Relaxed point defects in BeMgGe2As4 (I-4)

Each is one defect in a periodic cell, named by the atoms that it adds and removes. Nearby atoms may have rearranged, and its site needn't be the most stable one. Unless it was free, the lattice is the bulk crystal's, which may come from another functional.

One As vacancy (As23Be6Ge12Mg6, charge +1), loosely relaxed in r2SCAN:
47
Lattice="2.8174 -8.4523 -5.5889 2.8174 8.4523 -5.5889 8.4523 -2.8174 5.5889" pbc="T T T"
Mg 5.677 -2.861 -8.361
Ge 8.446 -0.011 -8.352
As 7.292 -4.277 -6.862
As 4.114 -1.421 -6.896
As 9.754 -1.434 -6.884
As 7.173 1.443 -6.89
As 4.063 4.184 -6.912
Be 2.82 -8.406 -5.57
Ge 5.653 -5.669 -5.632
Be 2.85 -2.823 -5.595
Ge 5.665 -0.002 -5.596
Ge 11.224 0.017 -5.558
Ge 5.545 5.615 -5.602
Be 8.49 -2.774 -5.511
As 9.889 -4.178 -4.387
As 7.058 -7.185 -4.279
As 4.268 -4.114 -4.325
As 12.688 -1.489 -4.298
As 4.28 1.548 -4.282
As 7.102 4.162 -4.332
As 4.196 7.165 -4.273
As 7.126 -1.397 -4.156
As 9.792 1.545 -4.226
Ge 11.276 -2.83 -2.866
Mg 2.816 0.029 -2.852
Mg 2.844 -5.612 -2.804
Mg 8.508 -5.643 -2.837
Ge 5.678 -2.829 -2.811
Ge 5.782 2.802 -2.83
Mg 8.194 0.42 -2.478
As 4.276 -1.466 -1.356
As 9.913 -1.356 -1.372
As 9.966 -7.017 -1.273
As 6.946 -4.28 -1.345
As 1.292 1.372 -1.332
As 10.028 4.266 -1.308
Ge 8.458 2.714 -0.225
Ge 8.471 -2.851 -0.076
Be 5.654 -5.615 -0.002
Be 11.219 -0.013 -0.031
Be 5.33 -0.38 0.263
As 7.09 -1.28 1.227
As 9.903 -4.347 1.259
As 9.882 1.274 1.288
Ge 8.466 -5.592 2.765
Mg 5.685 -2.778 2.783
Ge 8.446 0.031 2.8

One As vacancy (As23Be6Ge12Mg6, charge -1), relaxed in r2SCAN:
47
Lattice="2.8174 -8.4523 -5.5889 2.8174 8.4523 -5.5889 8.4523 -2.8174 5.5889" pbc="T T T"
Mg 5.736 -2.903 -8.309
Ge 8.448 -0.007 -8.344
As 4.096 -1.421 -6.952
As 7.369 -4.359 -6.918
As 9.758 -1.432 -6.88
As 7.163 1.437 -6.878
As 4.064 4.203 -6.928
Ge 5.704 -5.642 -5.658
Be 2.849 -8.41 -5.568
Be 2.852 -2.811 -5.613
Ge 5.59 -0.004 -5.602
Ge 5.572 5.589 -5.569
Be 8.477 -2.807 -5.534
Ge 11.226 0.034 -5.545
As 9.928 -4.151 -4.409
As 4.19 1.571 -4.385
As 7.07 -7.181 -4.27
As 4.289 -4.106 -4.335
As 12.698 -1.474 -4.285
As 7.026 4.097 -4.279
As 4.199 7.163 -4.26
As 7.107 -1.387 -4.189
As 9.783 1.558 -4.195
Mg 8.533 -5.603 -2.862
Ge 11.223 -2.783 -2.853
Mg 2.841 0.045 -2.867
Mg 2.859 -5.594 -2.798
Ge 5.685 -2.814 -2.8
Ge 5.867 2.474 -2.811
Mg 8.021 0.539 -2.466
As 9.825 -1.277 -1.422
As 9.97 -7.016 -1.291
As 6.952 -4.284 -1.334
As 4.278 -1.445 -1.339
As 1.315 1.388 -1.318
As 10.04 4.298 -1.274
Ge 8.453 2.647 -0.241
Ge 8.484 -2.827 -0.082
Be 5.638 -5.6 0.023
Be 11.198 -0.005 -0.035
Be 5.354 -0.38 0.274
As 9.905 -4.339 1.252
As 7.095 -1.295 1.267
As 9.94 1.321 1.32
Ge 8.462 -5.56 2.791
Mg 5.66 -2.837 2.787
Ge 8.495 0.047 2.791

One Mg vacancy (As24Be6Ge12Mg5, charge -2), loosely relaxed in r2SCAN:
47
Lattice="2.8174 -8.4523 -5.5889 2.8174 8.4523 -5.5889 8.4523 -2.8174 5.5889" pbc="T T T"
Be 5.619 0.078 -11.086
Mg 5.645 -2.798 -8.378
As 6.96 1.569 -7.096
As 4.282 4.072 -7.117
As 7.168 -4.205 -6.883
As 9.725 -1.401 -6.885
As 4.107 -1.463 -6.838
Be 2.907 2.839 -5.665
Be 8.373 2.783 -5.657
Ge 5.573 5.604 -5.658
Be 8.464 -2.812 -5.577
Ge 5.68 0.031 -5.649
Ge 5.591 -5.593 -5.542
Be 2.841 -2.895 -5.499
Ge 11.316 -0.04 -5.548
As 7.06 -7.151 -4.302
As 9.894 -4.087 -4.28
As 7.023 -1.558 -4.295
As 4.215 1.513 -4.305
As 9.824 1.521 -4.337
As 7.047 4.12 -4.319
As 4.225 7.173 -4.292
As 4.053 -4.323 -4.086
As 12.851 -1.33 -4.088
Ge 5.601 -8.385 -2.768
Mg 8.466 -5.626 -2.801
Ge 5.56 -2.866 -2.822
Ge 11.363 -2.795 -2.792
Mg 2.821 -0.014 -2.803
Mg 8.462 -0.034 -2.824
Ge 5.631 2.823 -2.803
Ge 11.273 2.773 -2.776
Mg 8.431 5.635 -2.79
As 9.994 -7.022 -1.307
As 6.902 -4.247 -1.323
As 4.348 -1.399 -1.3
As 10.006 -1.406 -1.317
As 1.304 1.382 -1.3
As 6.936 1.383 -1.322
As 10 4.271 -1.283
Ge 8.453 -2.828 -0.018
Be 5.641 0.001 0.005
Ge 8.464 2.831 -0.015
As 9.856 -4.365 1.301
As 7.044 -1.294 1.303
As 9.922 1.296 1.257
Ge 8.489 0.007 2.791

One Be vacancy (As24Be5Ge12Mg6, charge -2), loosely relaxed in r2SCAN:
47
Lattice="2.8174 -8.4523 -5.5889 2.8174 8.4523 -5.5889 8.4523 -2.8174 5.5889" pbc="T T T"
Mg 5.681 -2.728 -8.5
Mg 5.607 2.706 -8.506
Ge 8.461 -0.072 -8.418
As 7.171 -4.15 -6.943
As 4.095 -1.429 -6.934
As 9.78 -1.426 -6.894
As 7.169 1.404 -6.933
As 4.15 4.126 -6.934
Ge 5.632 -5.615 -5.664
Be 2.824 -2.794 -5.579
Be 8.478 -2.808 -5.595
Ge 5.611 0.002 -5.616
Ge 11.302 -0.011 -5.559
Be 2.814 2.823 -5.578
Be 8.45 2.778 -5.589
Ge 5.652 5.577 -5.567
As 4.241 7.225 -4.462
As 12.703 -1.662 -4.439
As 7.047 -7.134 -4.293
As 4.223 -4.111 -4.298
As 9.826 -4.121 -4.285
As 7.05 -1.524 -4.308
As 4.182 1.502 -4.26
As 9.848 1.505 -4.295
As 7.112 4.064 -4.262
Mg 8.435 -5.631 -2.79
Ge 5.626 -2.808 -2.791
Ge 11.254 -2.762 -2.815
Mg 8.438 -0.002 -2.79
Ge 5.632 2.809 -2.788
Ge 11.243 2.79 -2.76
Mg 2.728 0.046 -2.682
Mg 8.542 5.551 -2.689
As 9.973 -6.99 -1.302
As 6.91 -4.243 -1.292
As 4.335 -1.404 -1.293
As 9.947 -1.395 -1.273
As 6.891 1.367 -1.291
As 1.169 1.407 -1.173
As 10.121 4.238 -1.16
Ge 8.445 2.84 -0.052
Ge 8.424 -2.814 0.041
Be 5.614 -0.012 0.042
As 9.87 -4.341 1.337
As 9.857 1.321 1.275
As 7.01 -1.286 1.359
Ge 8.492 0.03 2.824

One Ge vacancy (As24Be6Ge11Mg6, charge -4), loosely relaxed in r2SCAN:
47
Lattice="2.8174 -8.4523 -5.5889 2.8174 8.4523 -5.5889 8.4523 -2.8174 5.5889" pbc="T T T"
Be 5.656 0.001 -11.106
Mg 5.497 -2.671 -8.23
Mg 5.747 2.677 -8.185
As 7.135 -4.143 -6.896
As 9.753 -1.448 -6.892
As 4.121 4.219 -6.873
As 4.113 -1.262 -6.665
As 7.179 1.252 -6.678
Ge 5.646 -5.618 -5.599
Be 2.87 -2.849 -5.636
Ge 11.279 -0.051 -5.556
Be 8.432 2.791 -5.602
Be 8.382 -2.766 -5.512
Be 2.796 2.832 -5.518
As 6.835 -1.496 -4.496
As 4.324 1.527 -4.53
As 7.122 -7.178 -4.364
As 9.784 -4.081 -4.323
As 9.845 1.494 -4.257
As 7.048 4.117 -4.269
As 4.168 -4.191 -4.231
As 12.694 -1.556 -4.19
As 4.245 7.185 -4.2
Mg 8.301 -0.133 -2.97
Mg 2.956 0.105 -2.961
Ge 5.751 -2.849 -2.875
Ge 5.45 2.827 -2.889
Mg 8.456 -5.647 -2.802
Ge 5.673 -8.318 -2.719
Ge 11.256 -2.941 -2.709
As 4.379 -1.411 -1.392
As 9.948 -1.326 -1.374
As 6.904 1.423 -1.443
As 9.981 -7.066 -1.293
As 6.921 -4.291 -1.263
As 1.327 1.335 -1.326
As 9.994 4.236 -1.277
Ge 8.493 -2.816 -0.064
Be 5.67 0.011 -0.099
Ge 2.837 -2.77 0.009
Ge 8.372 2.822 -0.012
As 9.913 -4.345 1.282
As 7.044 -1.295 1.257
As 9.874 1.363 1.31
Ge 8.481 -5.63 2.797
Mg 5.66 -2.817 2.792
Ge 8.477 -0.008 2.786

One Ge vacancy (As24Be6Ge11Mg6, charge -3, atomic moments summing to 0.6 μB), loosely relaxed in r2SCAN:
47
Lattice="2.8174 -8.4523 -5.5889 2.8174 8.4523 -5.5889 8.4523 -2.8174 5.5889" pbc="T T T"
Be 5.652 0 -11.114
Mg 5.505 -2.649 -8.222
Mg 5.749 2.673 -8.188
As 7.127 -4.158 -6.917
As 9.754 -1.435 -6.905
As 4.124 4.226 -6.888
As 7.176 1.233 -6.663
As 4.09 -1.243 -6.646
Ge 5.649 -5.622 -5.597
Be 2.846 -2.85 -5.641
Be 8.415 -2.783 -5.572
Ge 11.28 -0.047 -5.562
As 4.263 1.497 -4.484
As 7.116 -7.175 -4.357
As 6.931 -1.496 -4.441
As 9.779 -4.097 -4.33
As 9.855 1.511 -4.277
As 7.048 4.112 -4.279
As 4.165 -4.192 -4.242
As 12.7 -1.549 -4.2
As 4.238 7.191 -4.206
Ge 5.718 -2.844 -2.874
Mg 8.349 -0.074 -2.929
Mg 2.912 0.064 -2.909
Ge 5.48 2.813 -2.888
Mg 8.453 -5.651 -2.802
Ge 5.662 -8.317 -2.734
Ge 11.265 -2.945 -2.748
As 4.374 -1.416 -1.367
As 9.969 -1.361 -1.368
As 6.906 1.427 -1.411
As 9.977 -7.066 -1.299
As 6.926 -4.273 -1.282
As 1.311 1.353 -1.315
As 9.994 4.238 -1.279
Ge 8.482 -2.816 -0.052
Be 5.666 0.009 -0.084
Be 5.611 -5.648 -0.04
Ge 2.824 -2.778 0.019
Be 11.25 0.03 0.011
Ge 8.396 2.819 -0.012
As 9.9 -4.351 1.282
As 7.04 -1.293 1.262
As 9.896 1.362 1.326
Ge 8.473 -5.626 2.792
Mg 5.657 -2.822 2.785
Ge 8.474 -0.005 2.782

One interstitial As atom (As25Be6Ge12Mg6, charge +1), loosely relaxed in r2SCAN:
49
Lattice="2.8174 -8.4523 -5.5889 2.8174 8.4523 -5.5889 8.4523 -2.8174 5.5889" pbc="T T T"
Mg 5.596 2.848 -8.39
Mg 5.736 -2.799 -8.296
Ge 8.354 0.026 -8.341
As 4.15 -1.437 -6.87
As 9.731 -1.375 -6.91
As 7.088 1.459 -6.868
As 3.936 4.109 -6.924
As 7.255 -4.203 -6.814
Be 2.88 -8.319 -5.623
Ge 5.611 -5.526 -5.56
Be 2.861 -2.819 -5.585
Be 8.507 -2.764 -5.564
Ge 5.62 0.017 -5.568
Be 8.407 2.83 -5.591
Ge 5.384 5.512 -5.588
Be 2.793 2.782 -5.537
As 6.985 4.164 -4.356
As 4.193 -4.069 -4.255
As 9.892 -4.033 -4.251
As 7.025 -1.528 -4.304
As 12.706 -1.479 -4.342
As 9.825 1.516 -4.344
As 4.133 7.207 -4.305
As 6.924 -7.07 -4.207
As 4.232 1.523 -4.228
Mg 8.623 -0.183 -2.88
Mg 8.468 -5.589 -2.815
Ge 5.606 -2.775 -2.753
Ge 11.369 -2.8 -2.773
Mg 2.723 0.045 -2.839
Ge 11.215 2.814 -2.811
Ge 5.659 2.878 -2.794
As 7.567 1.875 -1.668
As 3.966 -1.584 -1.357
As 10.09 4.461 -1.4
As 10.006 -6.954 -1.332
As 6.897 -4.237 -1.297
As 1.341 1.512 -1.308
As 10.067 -1.458 -1.249
As 6.744 -0.242 -0.833
Ge 8.481 -8.391 -0.06
Ge 8.56 -2.948 -0.019
Be 4.785 -0.097 -0.046
Ge 8.674 3.105 0.07
As 9.919 -4.439 1.309
As 7.281 -1.3 1.303
As 9.988 1.398 1.292
Mg 5.563 -2.718 2.688
Ge 8.563 0.164 2.81

One interstitial As atom (As25Be6Ge12Mg6, charge +3), loosely relaxed in r2SCAN:
49
Lattice="2.8174 -8.4523 -5.5889 2.8174 8.4523 -5.5889 8.4523 -2.8174 5.5889" pbc="T T T"
Mg 5.617 2.804 -8.372
Mg 5.647 -2.824 -8.307
Ge 8.404 -0.038 -8.326
As 4.115 -1.41 -6.868
As 9.757 -1.427 -6.89
As 7.152 1.452 -6.883
As 4.092 4.181 -6.884
As 7.233 -4.157 -6.833
Be 2.848 -8.459 -5.567
Ge 5.661 -0.016 -5.589
Ge 5.559 -5.382 -5.45
Be 8.533 -2.799 -5.544
Be 2.82 2.813 -5.522
Ge 5.523 5.634 -5.534
As 7.12 4.189 -4.35
As 9.893 -4.082 -4.254
As 7.111 -1.502 -4.316
As 12.709 -1.502 -4.322
As 9.8 1.506 -4.319
As 6.937 -7.093 -4.238
As 4.076 -3.954 -4.209
As 4.316 1.548 -4.206
As 4.166 7.165 -4.245
Mg 2.647 -0.213 -3.084
Ge 5.685 -2.761 -2.874
Mg 8.537 -5.633 -2.786
Ge 11.328 -2.794 -2.784
Mg 8.511 -0.046 -2.781
Ge 11.191 2.752 -2.772
Ge 5.782 2.93 -2.779
As 6.88 -4.227 -1.369
As 10.036 -7.092 -1.314
As 10.038 -1.392 -1.272
As 4.061 1.03 -1.347
As 7.063 1.45 -1.291
As 10.018 4.267 -1.304
As 4.462 -1.439 -1.158
As 1.352 1.479 -1.19
Be 11.242 -5.603 -0.057
Ge 8.422 -2.811 -0.085
Ge 8.447 -8.451 -0.011
Be 5.64 -5.624 -0.024
Be 5.848 0.048 0.105
Ge 8.536 2.891 0.062
As 9.694 -4.487 1.162
As 7.107 -1.317 1.338
As 9.944 1.325 1.312
Mg 5.66 -2.797 2.822
Ge 8.535 0.012 2.751

One interstitial As atom (As25Be6Ge12Mg6, charge -1), loosely relaxed in r2SCAN:
49
Lattice="2.8174 -8.4523 -5.5889 2.8174 8.4523 -5.5889 8.4523 -2.8174 5.5889" pbc="T T T"
Be 5.601 -0.106 -11.021
Mg 5.584 2.795 -8.371
Mg 5.54 -2.83 -8.332
As 9.71 -1.394 -6.919
As 7.134 1.433 -6.875
As 4.058 4.24 -6.912
As 7.123 -4.142 -6.836
As 4.066 -1.403 -6.836
Be 8.257 -2.554 -5.661
Ge 5.642 -5.652 -5.563
Be 2.826 -2.853 -5.549
Ge 11.269 -0.053 -5.541
Ge 5.579 0.035 -5.535
As 9.498 -3.82 -4.393
As 7.072 -7.148 -4.262
As 4.214 -4.139 -4.254
As 4.157 1.532 -4.311
As 9.825 1.51 -4.289
As 7.028 4.105 -4.335
As 12.636 -1.609 -4.219
As 6.998 -1.435 -4.246
As 4.207 7.069 -4.204
As 11.555 -5.961 -3.808
Mg 8.716 -5.727 -2.885
Ge 5.613 -8.419 -2.795
Ge 5.675 -2.868 -2.771
Ge 11.146 -2.876 -2.799
Mg 2.825 -0.027 -2.777
Ge 5.53 2.897 -2.831
Ge 11.216 2.851 -2.807
Mg 8.41 0.07 -2.74
As 7.017 -4.342 -1.362
As 6.837 1.515 -1.362
As 9.982 4.414 -1.42
As 4.4 -1.402 -1.304
As 9.926 -1.392 -1.327
As 10.042 -7.161 -1.247
As 1.321 1.172 -1.088
Ge 8.122 3.273 -0.277
Be 11.295 -0.109 -0.118
Be 5.65 -5.645 -0.022
Ge 2.805 -2.805 -0.019
Ge 8.434 -2.831 -0.018
Be 5.648 0.076 0.002
As 7.044 -1.247 1.243
As 9.869 -4.358 1.294
As 10.339 0.677 1.689
Mg 5.582 -2.727 2.68
Ge 8.539 -0.287 2.937

One interstitial As atom (As25Be6Ge12Mg6, charge -3), loosely relaxed in r2SCAN:
49
Lattice="2.8174 -8.4523 -5.5889 2.8174 8.4523 -5.5889 8.4523 -2.8174 5.5889" pbc="T T T"
Mg 5.472 -2.761 -8.421
Mg 5.699 2.713 -8.4
As 7.093 -4.119 -6.958
As 9.852 -1.404 -6.956
As 4.182 4.14 -6.93
As 4.121 -1.326 -6.831
As 7.188 1.387 -6.817
Be 8.47 -2.762 -5.794
Ge 5.701 -5.608 -5.582
Be 2.924 -2.825 -5.602
Ge 5.678 5.57 -5.575
Ge 11.333 -0.034 -5.524
Be 8.47 2.783 -5.512
Be 2.889 8.378 -5.548
Ge 5.571 0.047 -5.417
As 7.118 -7.159 -4.278
As 4.268 -4.126 -4.254
As 12.686 -1.645 -4.272
As 7.141 -1.512 -4.297
As 4.039 1.593 -4.339
As 9.913 1.5 -4.225
As 7.064 4.049 -4.217
As 4.268 7.102 -4.23
As 11.216 -5.489 -3.958
As 9.135 -3.476 -3.881
Ge 5.679 -8.433 -2.772
Mg 8.662 -5.705 -2.819
Ge 5.756 -2.867 -2.757
Ge 11.169 -2.831 -2.777
Mg 2.856 -0.041 -2.77
Ge 5.488 2.787 -2.823
Mg 8.423 0.059 -2.708
Mg 8.591 5.447 -2.653
As 6.974 -4.368 -1.25
As 4.404 -1.451 -1.291
As 6.763 1.39 -1.325
As 10.074 -7.111 -1.249
As 9.97 -1.322 -1.245
As 1.365 1.287 -1.178
As 10.202 4.093 -1.234
Ge 7.627 3.631 -0.514
Be 11.256 0.025 -0.062
Ge 8.479 -2.829 0.013
Be 5.635 -0.046 0.018
As 9.992 -4.376 1.24
As 7.014 -1.376 1.358
As 10.012 1.054 1.425
Ge 8.587 -5.616 2.776
Ge 8.542 -0.162 2.869

One interstitial As atom (As25Be6Ge12Mg6, charge +2, atomic moments summing to 0.6 μB), loosely relaxed in r2SCAN:
49
Lattice="2.8174 -8.4523 -5.5889 2.8174 8.4523 -5.5889 8.4523 -2.8174 5.5889" pbc="T T T"
Mg 5.619 2.832 -8.376
Mg 5.673 -2.828 -8.325
Ge 8.38 -0.051 -8.328
As 4.119 -1.416 -6.896
As 9.757 -1.415 -6.887
As 7.141 1.449 -6.891
As 4.033 4.154 -6.894
As 7.235 -4.18 -6.844
Be 2.823 -8.367 -5.562
Ge 5.533 -5.427 -5.564
Be 8.522 -2.796 -5.561
Ge 5.647 -0.012 -5.602
Be 2.808 2.776 -5.514
Ge 5.477 5.563 -5.527
As 6.878 -7.107 -4.282
As 9.927 -4.066 -4.29
As 4.086 -3.989 -4.275
As 7.098 -1.505 -4.318
As 12.676 -1.47 -4.303
As 9.802 1.55 -4.314
As 7.027 4.117 -4.298
As 4.144 7.186 -4.288
As 4.297 1.488 -4.227
Mg 2.51 0.093 -2.987
Mg 8.522 -5.623 -2.884
Ge 5.662 -2.802 -2.898
Ge 11.309 -2.779 -2.773
Mg 8.534 -0.051 -2.808
Ge 11.22 2.796 -2.785
Mg 8.421 5.641 -2.805
Ge 5.711 2.831 -2.742
As 6.888 -4.293 -1.401
As 9.964 -6.998 -1.328
As 10 -1.415 -1.256
As 7.232 1.556 -1.321
As 10.072 4.358 -1.335
As 1.233 1.516 -1.241
As 4.205 0.617 -1.097
As 4.652 -1.731 -0.925
Be 11.236 -5.577 -0.057
Ge 8.41 -2.862 -0.075
Ge 8.435 -8.405 -0.017
Be 5.608 -5.61 -0.016
Ge 8.642 2.968 0.039
Be 6.143 0.216 0.061
As 9.791 -4.416 1.234
As 7.08 -1.309 1.333
As 9.939 1.316 1.324
Ge 8.456 0.07 2.781

One interstitial As atom (As25Be6Ge12Mg6, charge -2, atomic moments summing to 0.5 μB), loosely relaxed in r2SCAN:
49
Lattice="2.8174 -8.4523 -5.5889 2.8174 8.4523 -5.5889 8.4523 -2.8174 5.5889" pbc="T T T"
Be 5.698 -0.112 -11.016
Mg 5.492 -2.793 -8.367
Mg 5.629 2.788 -8.379
As 7.117 -4.087 -6.865
As 9.763 -1.387 -6.906
As 7.155 1.426 -6.852
As 4.09 4.192 -6.896
As 4.063 -1.357 -6.848
Be 8.279 -2.541 -5.683
Ge 5.678 -5.606 -5.567
Be 2.867 -2.834 -5.575
Ge 5.663 5.6 -5.584
Ge 11.313 -0.035 -5.525
Ge 5.563 0.054 -5.503
As 7.093 -7.134 -4.261
As 9.434 -3.733 -4.259
As 7.031 -1.423 -4.26
As 4.112 1.548 -4.301
As 9.867 1.515 -4.256
As 7.051 4.057 -4.274
As 4.238 -4.113 -4.25
As 12.671 -1.617 -4.225
As 4.259 7.064 -4.191
As 11.484 -5.834 -3.913
Mg 8.739 -5.73 -2.872
Ge 5.653 -8.414 -2.779
Ge 5.713 -2.858 -2.765
Ge 11.135 -2.81 -2.775
Mg 2.841 -0.047 -2.754
Ge 5.505 2.868 -2.801
Mg 8.388 0.101 -2.72
As 10.178 4.434 -1.427
As 7.017 -4.358 -1.336
As 4.418 -1.42 -1.284
As 9.91 -1.351 -1.289
As 6.774 1.468 -1.319
As 10.081 -7.149 -1.247
As 1.357 1.207 -1.089
Ge 8.008 3.452 -0.404
Be 11.261 -0.09 -0.073
Be 5.664 -5.651 0.014
Ge 8.438 -2.839 0.01
Be 5.647 0.04 0.025
As 9.937 -4.367 1.268
As 7.005 -1.287 1.282
As 10.245 0.776 1.644
Ge 8.498 -5.605 2.785
Mg 5.635 -2.82 2.769
Ge 8.535 -0.29 2.932

One interstitial Mg atom (As24Be6Ge12Mg7, charge +2), relaxed in r2SCAN:
49
Lattice="2.8174 -8.4523 -5.5889 2.8174 8.4523 -5.5889 8.4523 -2.8174 5.5889" pbc="T T T"
Be 5.645 0.025 -11.133
Mg 5.628 -2.793 -8.41
Mg 5.606 2.802 -8.39
Ge 8.442 -0.017 -8.342
As 7.143 -4.185 -6.906
As 4.111 -1.417 -6.919
As 9.718 -1.449 -6.866
As 7.16 1.445 -6.905
As 4.092 4.232 -6.923
Ge 5.649 -5.574 -5.573
Be 8.416 -2.846 -5.567
Ge 5.632 0.013 -5.625
Ge 11.24 -0.004 -5.611
Be 8.405 2.809 -5.555
As 9.847 -4.176 -4.309
As 4.164 -4.105 -4.296
As 7.026 -1.529 -4.316
As 12.658 -1.529 -4.311
As 4.201 1.533 -4.336
As 9.847 1.546 -4.323
As 7.023 4.114 -4.3
As 4.225 7.18 -4.293
As 7.06 -7.139 -4.249
Mg 2.792 0.026 -2.872
Mg 8.454 -0.014 -2.865
Ge 5.565 -2.757 -2.826
Ge 11.26 -2.831 -2.8
Ge 5.574 2.849 -2.824
Mg 8.39 5.652 -2.818
Mg 8.229 -5.461 -2.573
As 9.976 -7.023 -1.359
As 9.974 -1.371 -1.353
As 6.94 1.424 -1.386
As 10.084 4.353 -1.41
As 4.265 -1.358 -1.346
As 6.759 -4.094 -1.193
As 1.361 1.355 -1.231
Ge 8.571 2.934 -0.18
Be 5.551 -0.06 -0.061
Be 11.281 -0.003 -0.051
Be 11.279 -5.603 -0.043
Ge 2.79 -2.81 -0.018
Ge 8.46 -2.769 -0.042
As 9.87 -4.323 1.225
As 9.897 1.301 1.243
As 7.054 -1.286 1.333
Mg 6.943 1.487 1.381
Ge 8.484 -5.624 2.73
Ge 8.567 -0.062 2.87

One interstitial Mg atom (As24Be6Ge12Mg7, charge +1, atomic moments summing to 0.6 μB), relaxed in r2SCAN:
49
Lattice="2.8174 -8.4523 -5.5889 2.8174 8.4523 -5.5889 8.4523 -2.8174 5.5889" pbc="T T T"
Be 5.678 0.009 -11.087
Mg 5.594 -2.866 -8.421
Mg 5.603 2.818 -8.377
Ge 8.456 -0.016 -8.335
As 4.116 -1.411 -6.954
As 7.141 -4.182 -6.886
As 7.163 1.449 -6.899
As 4.063 4.224 -6.907
As 9.724 -1.439 -6.846
Ge 5.658 -5.585 -5.557
Be 8.407 -2.836 -5.552
Ge 5.614 0.018 -5.624
Ge 5.595 5.626 -5.594
Be 8.399 2.807 -5.537
As 9.824 -4.153 -4.321
As 4.163 -4.098 -4.299
As 7.017 -1.519 -4.313
As 12.665 -1.525 -4.299
As 4.168 1.536 -4.343
As 9.86 1.56 -4.301
As 7.003 4.1 -4.276
As 7.086 -7.138 -4.243
As 4.224 7.142 -4.244
Mg 2.772 0.017 -2.865
Mg 8.437 0.006 -2.853
Ge 5.558 -2.758 -2.816
Ge 11.233 -2.824 -2.813
Ge 5.545 2.827 -2.81
Mg 8.272 -5.448 -2.598
As 10.192 4.494 -1.5
As 10 -7.037 -1.378
As 9.955 -1.369 -1.353
As 6.89 1.405 -1.388
As 4.244 -1.373 -1.335
As 6.756 -4.125 -1.203
As 1.373 1.309 -1.17
Ge 8.631 3.007 -0.25
Be 11.301 -5.613 -0.081
Be 5.545 -0.041 -0.083
Ge 8.439 -8.439 -0.015
Ge 8.442 -2.775 -0.044
Be 11.236 -0.006 -0.029
As 9.9 -4.333 1.181
As 7.023 -1.278 1.306
As 9.828 1.243 1.263
Mg 7.033 1.508 1.334
Ge 8.517 -5.586 2.726
Mg 5.566 -2.782 2.758
Ge 8.577 -0.137 2.891

One interstitial Be atom (As24Be7Ge12Mg6, charge +1, atomic moments summing to 0.6 μB), loosely relaxed in r2SCAN:
49
Lattice="2.8174 -8.4523 -5.5889 2.8174 8.4523 -5.5889 8.4523 -2.8174 5.5889" pbc="T T T"
Be 5.667 -0.028 -11.107
Mg 5.763 -2.836 -8.318
Ge 8.495 -0.026 -8.3
Mg 5.639 2.742 -8.336
As 4.157 -1.489 -6.881
As 9.797 -1.45 -6.852
As 4.14 4.179 -6.865
As 7.232 -4.337 -6.779
As 7.21 1.409 -6.841
Ge 5.466 -5.672 -5.601
Be 2.827 -2.821 -5.593
Ge 5.666 -0.04 -5.559
Be 2.871 2.774 -5.567
Be 8.493 -2.777 -5.527
Ge 11.288 -0.015 -5.537
Be 8.49 2.783 -5.53
Be 8.501 -5.675 -5.45
As 7.021 -7.151 -4.363
As 9.868 -4.143 -4.342
As 7.08 -1.56 -4.251
As 12.681 -1.59 -4.252
As 4.213 1.481 -4.308
As 7.104 4.111 -4.281
As 4.29 7.155 -4.259
As 4.152 -4.118 -4.249
As 9.873 1.507 -4.224
Ge 5.656 2.78 -2.875
Ge 5.635 -2.852 -2.783
Mg 2.803 -0.017 -2.804
Mg 8.445 -5.636 -2.718
Ge 11.279 -2.868 -2.722
Mg 8.461 -0.034 -2.736
As 9.994 -7.049 -1.291
As 6.899 -4.265 -1.269
As 4.348 -1.401 -1.33
As 9.997 -1.424 -1.263
As 1.213 1.303 -1.314
As 10.119 4.267 -1.306
As 6.951 1.469 -1.239
Ge 2.858 -2.836 -0.006
Ge 8.439 -2.833 0.01
Be 5.619 -0.042 -0.022
Ge 8.695 2.805 0.066
As 9.894 -4.36 1.267
As 7.012 -1.28 1.291
As 10.057 1.181 1.413
Ge 8.531 -5.646 2.811
Mg 5.695 -2.839 2.833
Ge 8.455 -0.022 2.798

One interstitial Ge atom (As24Be6Ge13Mg6, charge +4), loosely relaxed in r2SCAN:
49
Lattice="2.8174 -8.4523 -5.5889 2.8174 8.4523 -5.5889 8.4523 -2.8174 5.5889" pbc="T T T"
Mg 5.734 -2.746 -8.394
Mg 5.571 2.735 -8.351
Ge 8.377 -0.061 -8.206
As 4.105 4.221 -6.895
As 7.234 -4.383 -6.804
As 4.186 -1.501 -6.833
As 9.786 -1.418 -6.849
As 7.154 1.463 -6.827
Ge 5.333 -5.636 -5.654
Be 2.812 -8.414 -5.564
Be 8.458 -2.686 -5.557
Ge 5.652 -0.008 -5.571
Be 2.875 2.847 -5.568
Be 8.461 2.837 -5.557
Ge 11.228 0.044 -5.527
Ge 8.526 -5.782 -5.296
As 6.799 -7.288 -4.445
As 10.039 -4.02 -4.392
As 7.099 4.197 -4.353
As 4.071 -4.114 -4.267
As 7.014 -1.558 -4.261
As 12.609 -1.589 -4.292
As 4.214 1.502 -4.321
As 4.278 7.229 -4.324
As 9.805 1.569 -4.233
Ge 5.702 2.823 -2.987
Mg 2.759 0.016 -2.861
Ge 5.561 -2.846 -2.827
Mg 8.56 -0.163 -2.834
Mg 8.321 -5.689 -2.6
Ge 11.354 -2.814 -2.606
As 4.283 -1.389 -1.415
As 1.162 1.354 -1.408
As 7.067 1.511 -1.359
As 10.125 4.351 -1.401
As 9.966 -7.025 -1.288
As 6.844 -4.192 -1.299
As 10.013 -1.407 -1.21
Ge 2.823 -2.795 -0.061
Be 5.563 -0.132 -0.086
Ge 8.778 2.901 -0.054
Be 11.231 -5.601 -0.003
Ge 8.408 -2.807 -0.012
As 9.842 -4.326 1.235
As 6.995 -1.235 1.245
As 9.971 1.278 1.361
Ge 8.512 -5.627 2.767
Mg 5.65 -2.769 2.779
Ge 8.378 0.046 2.751
